Relaxed point defects in As8S9 (P2/c)

Each is one defect in a periodic cell, named by the atoms that it adds and removes. Nearby atoms may have rearranged, and its site needn't be the most stable one. Unless it was free, the lattice is the bulk crystal's, which may come from another functional.

Cr in place of one As atom (As31CrS36, charge +1), relaxed in r2SCAN+rVV10:
68
Lattice="7.829 0 8.9054 1.9837 9.7436 -8.9626 -1.9837 9.7436 8.9626" pbc="T T T"
S 1.419 10.701 -6.408
As 1.289 12.304 -4.851
S 2.529 6.322 -3.303
As 4.39 10.039 -2.888
S 0.636 8.928 -2.559
As 6.639 10.108 -1.662
S 3.061 11.42 -1.647
As 1.94 5.742 -1.212
As 1.749 15.503 -1.001
Cr 4.716 12.521 -0.866
As 0.453 7.798 -0.62
As 0.236 17.577 -0.567
S 3.975 8.179 -0.16
S 6.193 11.367 0.179
S 3.848 13.673 0.478
As 5.43 6.589 0.572
S 1.421 12.35 1.227
S 1.662 3.035 1.299
S 6.822 8.029 1.603
As 3.418 9.498 1.589
S -0.167 15.168 1.89
S -0.251 5.605 2.006
S 4.392 5.482 2.244
S 2.12 8.174 2.859
As 5.628 9.449 2.866
S 2.122 17.853 2.855
As 1.095 13.684 3.017
As 1.082 4.196 3.13
S 7.303 13.293 3.156
As 3.701 16.433 3.537
As 3.445 6.689 3.914
As -0.753 12.244 4.137
S 2.845 11.277 4.325
S 2.869 1.684 4.35
S 5.012 8.154 4.607
S 4.937 17.979 4.605
As 8.493 7.29 4.816
As 4.347 12.846 4.94
As 4.443 3.158 4.981
As 6.754 5.711 5.949
S 0.57 6.331 5.937
As 6.779 15.43 5.874
S 5.861 1.762 6.016
S 5.746 11.433 6.003
As 2.331 9.984 6.1
S -1.393 8.954 6.488
S 3.365 14.054 6.581
S 3.5 4.25 6.76
S 8.159 4.324 7.021
S 8.084 14.042 7.067
As 4.557 10.072 7.347
S 1.077 11.385 7.325
S 6.152 16.63 7.663
S 6.291 6.916 7.784
As 2.405 12.929 8.289
S 1.945 7.988 9.026
S 3.931 11.429 9.045
As 7.547 2.143 9.571
As 7.185 11.694 9.565
As 6.035 4.2 10.087
As 5.94 13.898 10.109
As 3.147 6.586 10.309
As 1.311 9.539 10.531
S 4.728 8.085 10.8
S 6.955 10.603 11.513
As 3.532 9.635 11.881
S 5.331 13.386 12.212
As 6.617 7.303 13.88

Cr in place of one As atom (As31CrS36, charge -1, atomic moments summing to 1.8 μB), loosely relaxed in r2SCAN+rVV10:
68
Lattice="7.829 0 8.9054 1.9837 9.7436 -8.9626 -1.9837 9.7436 8.9626" pbc="T T T"
S 1.572 10.555 -6.473
As 1.353 12.16 -4.914
S 2.495 6.485 -3.196
As 4.25 10.101 -2.726
S 0.549 9.036 -2.406
As 6.599 9.982 -1.672
S 3.055 11.39 -1.345
As 1.893 15.384 -1.193
As 1.863 5.806 -1.149
As 0.29 17.354 -0.559
As 0.331 7.817 -0.531
Cr 4.809 12.473 -0.513
S 3.856 8.173 -0.099
S 6.366 11.113 0.254
As 5.307 6.573 0.566
S 1.334 12.723 1.132
S 4.32 13.501 1.214
S 1.758 2.98 1.308
S 6.739 7.954 1.608
As 3.316 9.525 1.634
S -0.284 5.478 1.963
S -0.438 15.316 2.068
S 4.344 5.452 2.275
S 2.309 17.471 2.73
As 5.58 9.455 2.818
S 2.085 8.146 2.923
As 0.979 13.86 3.03
As 1.092 4.127 3.123
S 7.343 13.069 3.063
As 4.099 16.289 3.361
As 3.444 6.667 3.961
As -0.749 12.245 4.113
S 2.799 11.365 4.235
S 2.757 1.745 4.516
S 5.038 18 4.474
S 4.983 8.186 4.609
As 4.361 12.888 4.844
As 8.47 7.458 4.905
As 4.319 3.239 5.194
As 6.845 15.406 5.736
S 0.586 6.437 5.779
As 6.737 5.786 5.905
S 5.7 11.442 5.945
S 5.764 1.717 6.033
As 2.235 10.092 6.013
S 3.372 14.131 6.464
S -1.438 8.922 6.595
S 8.216 13.985 6.788
S 3.495 4.274 6.996
S 8.136 4.383 6.979
S 1.023 11.521 7.244
As 4.456 10.126 7.282
S 6.209 16.44 7.617
S 6.209 6.915 7.774
As 2.389 13.048 8.184
S 2.081 7.906 8.896
S 3.854 11.509 8.965
As 7.686 2.016 9.517
As 7.165 11.911 9.52
As 6.084 3.995 9.996
As 3.516 6.661 10.135
As 5.759 13.963 10.241
As 1.239 9.333 10.421
S 4.796 8.433 10.651
S 7.042 10.691 11.411
As 3.397 9.763 11.792
S 5.217 13.271 12.3
As 6.582 7.421 13.843

Cr in place of one As atom (As31CrS36, atomic moments summing to 1 μB), loosely relaxed in r2SCAN+rVV10:
68
Lattice="7.829 0 8.9054 1.9837 9.7436 -8.9626 -1.9837 9.7436 8.9626" pbc="T T T"
S 1.479 10.667 -6.363
As 1.31 12.322 -4.858
S 2.488 6.303 -3.255
As 4.313 10.086 -2.769
S 0.631 8.951 -2.548
As 6.646 10.054 -1.712
S 3.066 11.403 -1.426
As 1.871 5.76 -1.161
As 1.733 15.469 -1.07
Cr 4.826 12.478 -0.69
As 0.423 7.849 -0.599
As 0.233 17.539 -0.616
S 3.946 8.146 -0.131
S 6.353 11.236 0.198
As 5.405 6.561 0.582
S 4.082 13.586 0.845
S 1.393 12.4 1.171
S 1.725 2.972 1.329
S 6.809 7.989 1.609
As 3.375 9.489 1.594
S -0.211 5.561 1.934
S -0.187 15.206 1.85
S 4.395 5.451 2.267
As 5.608 9.434 2.839
S 2.185 17.663 2.81
S 2.118 8.139 2.885
As 1.116 13.74 2.953
As 1.115 4.19 3.12
S 7.328 13.271 3.099
As 3.891 16.385 3.476
As 3.46 6.665 3.939
As -0.72 12.357 4.147
S 2.828 11.292 4.285
S 2.784 1.721 4.457
S 4.993 18.032 4.526
S 5.008 8.163 4.611
As 8.475 7.295 4.845
As 4.345 12.848 4.901
As 4.377 3.192 5.057
As 6.731 15.439 5.81
S 0.517 6.311 5.853
S 5.838 1.763 5.987
As 6.715 5.752 5.974
S 5.722 11.431 5.989
As 2.3 10.019 6.071
S -1.419 8.935 6.441
S 3.349 14.087 6.514
S 3.526 4.24 6.888
S 8.029 14.045 6.995
S 8.086 4.347 7.074
As 4.514 10.097 7.341
S 1.035 11.422 7.282
S 6.128 16.636 7.609
S 6.258 6.988 7.792
As 2.369 12.978 8.218
S 1.974 7.91 8.974
S 3.875 11.481 9.008
As 7.626 2.049 9.583
As 7.164 11.708 9.595
As 6.109 4.111 10.019
As 5.916 13.913 10.137
As 3.32 6.623 10.252
As 1.233 9.422 10.466
S 4.744 8.293 10.715
S 6.948 10.676 11.58
As 3.431 9.739 11.806
S 5.321 13.455 12.254
As 6.563 7.301 13.814

Cr in place of one As atom (As31CrS36, charge -2, atomic moments summing to 2.5 μB), loosely relaxed in r2SCAN+rVV10:
68
Lattice="7.829 0 8.9054 1.9837 9.7436 -8.9626 -1.9837 9.7436 8.9626" pbc="T T T"
S 1.597 10.553 -6.409
As 1.39 12.193 -4.882
S 2.482 6.445 -3.181
As 4.169 10.238 -2.688
As 6.571 10.054 -1.588
S 2.871 11.543 -1.468
As 1.891 15.336 -1.17
As 1.824 5.807 -1.125
As 0.338 17.367 -0.591
As 0.31 7.84 -0.534
Cr 4.705 12.435 -0.448
S 3.864 8.201 -0.123
S 6.417 11.144 0.344
As 5.297 6.579 0.538
S 1.38 12.678 1.129
S 1.769 2.921 1.292
S 4.339 13.555 1.406
S 6.744 7.933 1.586
As 3.362 9.563 1.611
S -0.255 5.445 1.932
S -0.399 15.311 2.007
S 4.312 5.452 2.229
S 2.324 17.398 2.716
As 5.63 9.477 2.784
S 2.102 8.193 2.895
As 1.005 13.854 2.996
As 1.138 4.107 3.097
S 7.373 13.087 3.102
As 4.12 16.226 3.376
As 3.442 6.686 3.923
As -0.766 12.294 4.099
S 2.839 11.38 4.198
S 2.791 1.804 4.524
S 5.046 17.969 4.476
S 4.998 8.183 4.576
As 4.405 12.903 4.807
As 8.457 7.414 4.916
As 4.323 3.319 5.259
As 6.832 15.42 5.745
S 0.588 6.329 5.775
As 6.711 5.778 5.934
S 5.718 11.429 5.924
As 2.277 10.106 5.977
S 5.765 1.762 6.113
S -1.36 8.897 6.54
S 8.359 9.02 6.477
S 3.386 14.122 6.45
S 8.158 13.98 6.829
S 3.43 4.278 7.035
S 8.102 4.372 7.017
S 1.037 11.506 7.211
As 4.482 10.122 7.272
S 6.221 16.514 7.601
S 6.184 6.933 7.787
As 2.4 13.03 8.156
S 2.079 7.793 8.898
S 3.863 11.499 8.953
As 7.669 1.971 9.546
As 7.188 11.886 9.546
As 6.076 3.961 10.001
As 3.51 6.524 10.164
As 5.788 13.96 10.204
As 1.25 9.25 10.4
S 4.792 8.374 10.646
S 7.018 10.691 11.447
As 3.408 9.71 11.777
S 5.206 13.323 12.269
As 6.621 7.361 13.818

Cr in place of one As atom (As31CrS36, charge -3), loosely relaxed in r2SCAN+rVV10:
68
Lattice="7.829 0 8.9054 1.9837 9.7436 -8.9626 -1.9837 9.7436 8.9626" pbc="T T T"
S 1.392 10.708 -6.058
As 1.536 12.489 -4.686
S 2.469 6.365 -3.191
As 4.356 10.416 -2.621
S 2.902 11.505 -1.324
As 6.543 10.68 -1.23
As 1.835 5.801 -1.099
As 1.727 15.456 -1.065
Cr 4.849 12.315 -0.794
As 0.371 17.665 -0.759
As 0.328 7.849 -0.573
S 3.894 8.235 -0.1
As 5.388 6.661 0.537
S 4.147 13.901 0.79
S 6.087 11.502 0.927
S 1.614 2.732 1.226
S 1.395 12.501 1.2
S 6.761 8.053 1.647
As 3.328 9.497 1.679
S -0.095 5.492 1.826
S -0.214 15.289 1.81
S 4.403 5.472 2.169
S 2.368 17.28 2.62
S 2.072 8.088 2.93
As 5.557 9.476 2.901
As 1.112 13.871 2.95
As 1.278 4.111 2.971
As 4.185 16.097 3.23
S 7.518 13.491 3.402
As 3.427 6.577 3.925
As -0.687 12.509 4.2
S 2.825 11.24 4.285
S 5.151 17.817 4.281
S 2.792 1.829 4.386
S 4.946 8.054 4.654
As 8.431 7.291 4.887
As 4.355 12.802 4.851
As 4.454 3.261 4.962
S 0.413 6.06 5.759
S 5.87 1.853 5.873
As 6.605 15.488 5.935
As 6.702 5.702 5.991
S 5.719 11.422 6.003
As 2.342 9.906 6.067
S -1.289 8.873 6.194
S 8.371 8.957 6.387
S 3.269 14.033 6.423
S 3.504 4.144 6.871
S 8.1 4.344 7.126
S 1.027 11.299 7.234
S 7.856 14.097 7.168
As 4.53 10.078 7.388
S 6.161 16.9 7.625
S 6.198 6.92 7.81
As 2.301 12.926 8.141
S 2.096 7.718 8.722
S 3.831 11.509 8.991
As 7.192 11.709 9.72
As 7.381 1.914 9.775
As 3.362 6.094 9.92
As 5.922 13.939 10.121
As 6.031 4.092 10.183
S 4.906 8.553 10.345
As 1.288 9.115 10.278
As 3.511 9.624 11.58
S 6.969 10.75 11.735
S 5.33 13.533 12.241
As 6.468 7.102 13.721

Sb in place of one S atom (As32S35Sb, charge -1), loosely relaxed in r2SCAN+rVV10:
68
Lattice="7.829 0 8.9054 1.9837 9.7436 -8.9626 -1.9837 9.7436 8.9626" pbc="T T T"
As 1.341 11.986 -4.99
S 2.594 6.577 -3.23
As 4.327 9.95 -2.859
S 0.531 8.956 -2.201
S 0.517 13.983 -2.229
As 6.559 9.992 -1.687
S 3.09 11.344 -1.578
As 1.954 5.648 -1.29
As 1.998 15.419 -1.304
As 4.449 12.827 -0.587
As 0.317 7.519 -0.48
As 0.354 17.29 -0.527
S 3.806 8.103 -0.082
S 5.995 11.307 0.07
As 5.339 6.591 0.579
S 1.458 3.281 1.131
S 1.58 12.897 1.252
S 6.728 8.062 1.561
As 3.267 9.451 1.635
S 9.285 10.592 2.139
S 4.44 5.421 2.293
S -0.482 10.546 2.269
S 4.44 15.192 2.251
As 5.522 9.457 2.836
S 2.069 17.812 2.837
S 2.081 8.072 2.963
As 0.931 4.085 3.181
S 7.214 12.915 3.233
As 0.947 13.828 3.193
As 3.469 16.387 3.89
Sb 2.748 1.668 3.957
As 3.481 6.61 3.963
As -0.692 11.969 3.996
S 2.811 11.335 4.333
S 5.007 8.153 4.614
S 4.981 17.917 4.568
As 8.569 7.589 4.939
As 4.35 12.845 5.013
As 4.518 3.255 5.069
As 6.905 5.734 5.668
S 0.573 6.555 5.673
As 6.869 15.387 5.735
S 5.799 1.658 6.023
S 5.726 11.363 6.02
As 2.28 10.007 6.094
S 8.317 4.263 6.628
S 3.423 4.315 6.749
S 3.384 14.01 6.695
As 4.518 9.972 7.319
S 1.072 11.384 7.39
S 6.266 6.602 7.638
S 6.28 16.338 7.682
As 2.449 12.849 8.398
S 1.91 8.06 8.748
S 3.983 11.322 9.054
As 7.396 2.285 9.375
As 7.533 11.936 9.417
As 3.432 6.594 9.494
As 5.764 4.128 10.236
As 5.877 13.808 10.175
S 4.79 8.076 10.507
As 1.3 9.501 10.551
S 7.22 5.571 11.119
S 7.324 15.241 11.126
As 3.492 9.495 11.759
S 5.255 12.913 12.133
As 6.505 7.498 13.844
S 6.344 8.927 15.579

Sb in place of one S atom (As32S35Sb, charge +1), loosely relaxed in r2SCAN+rVV10:
68
Lattice="7.829 0 8.9054 1.9837 9.7436 -8.9626 -1.9837 9.7436 8.9626" pbc="T T T"
Sb 1.724 10.415 -6.774
As 1.203 12.178 -4.768
S 2.627 6.704 -3.22
As 4.222 10.046 -2.917
S 0.546 4.368 -2.211
As 6.481 9.989 -1.731
S 3.089 11.485 -1.618
As 1.966 5.832 -1.262
As 1.937 15.302 -1.278
As 4.493 12.954 -0.657
As 0.29 7.7 -0.556
As 0.509 17.381 -0.626
S 3.899 8.244 -0.144
S 6 11.382 0.003
As 5.445 6.737 0.54
S 1.254 2.526 1.26
S 1.591 12.853 1.296
S 6.785 8.23 1.605
As 3.304 9.546 1.603
S -0.256 5.423 2.009
S 4.493 5.548 2.205
S 4.483 15.118 2.237
S -0.467 15.249 2.195
S -0.479 10.547 2.393
S 2.089 8.145 2.874
As 5.516 9.574 2.881
S 2.173 17.763 2.891
As 0.958 3.965 3.148
As 0.975 13.857 3.208
S 7.215 13.133 3.275
As 3.479 6.687 3.88
As 3.562 16.303 3.919
As -0.673 12.035 4.068
S 2.822 1.584 4.278
S 2.785 11.315 4.377
S 4.984 8.214 4.598
S 5.081 17.837 4.585
As 4.385 3.099 4.922
As 8.571 7.609 4.892
As 4.22 12.906 5.094
S 0.509 6.178 5.59
As 6.912 5.748 5.692
S 5.735 1.581 5.905
As 6.73 15.363 5.927
As 2.33 9.917 6.098
S 5.684 11.5 6.076
S -1.307 8.816 6.426
S 3.477 4.321 6.593
S 8.312 9.065 6.583
S 3.164 14.003 6.772
S 8.123 13.936 6.958
As 4.54 10.056 7.364
S 1.014 11.207 7.386
S 6.259 6.693 7.621
S 6.32 16.563 7.778
As 2.278 12.744 8.427
S 1.927 8.071 8.81
S 3.921 11.346 9.11
As 7.003 2.314 9.155
As 3.429 6.528 9.485
As 7.531 11.876 9.498
As 5.785 4.231 10.238
As 5.902 13.796 10.194
S 4.83 7.985 10.478
As 1.423 9.391 10.563
As 3.663 9.389 11.781
S 5.273 12.959 12.178
As 6.475 7.21 13.77

Sb in place of one S atom (As32S35Sb, atomic moments summing to 0.5 μB), loosely relaxed in r2SCAN+rVV10:
68
Lattice="7.829 0 8.9054 1.9837 9.7436 -8.9626 -1.9837 9.7436 8.9626" pbc="T T T"
Sb 1.493 10.26 -6.516
As 1.393 12.255 -4.791
S 2.566 6.545 -3.253
As 4.253 10.029 -2.893
As 6.498 10.039 -1.671
S 3.065 11.425 -1.596
As 1.924 5.726 -1.259
As 1.875 15.41 -1.187
As 0.31 7.658 -0.576
As 4.437 12.909 -0.611
As 0.371 17.456 -0.6
S 3.819 8.168 -0.153
S 5.964 11.38 0.071
As 5.344 6.641 0.527
S 1.512 2.934 1.14
S 1.597 12.775 1.273
S 6.729 8.113 1.535
As 3.271 9.488 1.595
S -0.356 5.52 2.023
S -0.413 15.241 2.101
S 4.426 5.474 2.226
S 4.537 15.156 2.265
S -0.524 10.551 2.427
As 5.516 9.501 2.817
S 2.074 8.101 2.901
S 2.131 17.76 2.908
As 1.05 4.091 3.026
As 0.999 13.844 3.152
S 7.326 13.101 3.252
As 3.463 6.641 3.911
As 3.559 16.332 3.923
As -0.695 12.083 4.063
S 2.805 1.6 4.309
S 2.815 11.309 4.345
S 4.993 8.175 4.568
S 5.049 17.9 4.577
As 8.528 7.481 4.845
As 4.343 3.124 4.969
As 4.313 12.866 5.012
As 6.853 5.688 5.729
S 0.512 6.297 5.708
As 6.752 15.384 5.882
S 5.728 1.656 5.972
S 5.735 11.429 6.011
As 2.323 9.953 6.088
S -1.404 8.899 6.467
S 8.334 8.972 6.516
S 3.397 4.309 6.645
S 8.281 4.291 6.745
S 3.312 14.011 6.688
S 8.13 13.995 6.976
As 4.556 10.032 7.321
S 1.077 11.303 7.377
S 6.243 6.699 7.638
S 6.234 16.569 7.722
As 2.4 12.825 8.382
S 1.912 8.076 8.827
S 3.978 11.349 9.062
As 7.35 2.189 9.319
As 3.46 6.565 9.506
As 7.514 11.833 9.501
As 5.925 13.797 10.14
As 5.893 4.113 10.165
S 4.8 8.077 10.502
As 1.339 9.404 10.559
As 3.586 9.472 11.776
S 5.276 13.033 12.148
As 6.499 7.288 13.807
